Relaxed surfaces of LaMn2Ge2 (I4/mmm)

Miller indices refer to the conventional cell with roughly a = 4.2 Å, c = 11.2 Å. A slab's termination, or an adsorbate's site, needn't be the most stable one. Unless it was free, the lattice is the bulk crystal's, which may come from another functional.

A (001) slab with Cl added as an adsorbate (ClGe32La16Mn32, net moment 0.1 μB), relaxed in RPBE with the first 42 atoms held:
81
Lattice="8.4782 0 0 0 8.4782 0 0 0 37.6739" pbc="T T F"
La 2.12 2.12 6.924
La 6.359 2.12 6.924
Ge 0 0.05 7.869
Ge 4.239 0.05 7.869
Ge 0 4.189 7.869
Ge 4.239 4.189 7.869
Mn 2.12 4.246 9.35
Mn 6.359 4.246 9.35
Mn 0 6.359 9.26
Mn 4.239 6.359 9.26
Mn 2.12 8.471 9.35
Mn 6.359 8.471 9.35
Mn 0 2.12 9.434
Mn 4.239 2.12 9.434
Ge 2.12 6.359 10.744
Ge 6.359 6.359 10.744
Ge 2.12 2.12 10.786
Ge 6.359 2.12 10.786
La 0 4.245 12.063
La 4.239 4.245 12.063
La 0 8.472 12.063
La 4.239 8.472 12.063
Ge 2.12 2.12 13.436
Ge 6.359 2.12 13.436
Ge 2.12 6.359 13.393
Ge 6.359 6.359 13.393
Mn 0 2.12 14.812
Mn 4.239 2.12 14.812
Mn 2.12 4.249 14.801
Mn 6.359 4.249 14.801
Mn 0 6.359 14.795
Mn 4.239 6.359 14.795
Mn 2.12 8.468 14.801
Mn 6.359 8.468 14.801
Ge 0 4.243 16.224
Ge 4.239 4.243 16.224
Ge 0 8.474 16.224
Ge 4.239 8.474 16.224
La 2.12 2.12 17.58
La 6.359 2.12 17.58
La 2.12 6.359 17.594
La 6.359 6.359 17.594
Ge 0 0.004 18.953
Ge 4.239 0.003 18.954
Ge 0 4.235 18.953
Ge 4.239 4.236 18.954
Mn 2.118 0.01 20.376
Mn 6.36 0.01 20.376
Mn 0 2.12 20.388
Mn 4.239 2.12 20.38
Mn 2.118 4.229 20.376
Mn 6.36 4.229 20.376
Mn 0 6.359 20.369
Mn 4.239 6.359 20.365
Ge 2.118 6.359 21.744
Ge 6.36 6.359 21.744
Ge 2.12 2.12 21.787
Ge 6.358 2.12 21.787
La 0 0.013 23.127
La 4.239 0.008 23.102
La 0 4.226 23.127
La 4.239 4.232 23.102
Ge 2.142 2.12 24.446
Ge 6.337 2.12 24.447
Ge 2.131 6.359 24.38
Ge 6.348 6.359 24.38
Mn 0 6.359 25.682
Mn 0 2.12 25.845
Mn 2.186 4.248 25.825
Mn 6.292 4.248 25.825
Mn 4.239 6.359 25.772
Mn 2.187 8.47 25.825
Mn 6.292 8.47 25.825
Mn 4.239 2.12 25.994
Ge 0 4.285 27.114
Ge 0 8.432 27.114
Ge 4.239 4.336 27.365
Ge 4.239 8.381 27.365
La 2.024 6.359 28.41
La 6.455 6.359 28.41
Cl 0.001 6.359 30.485
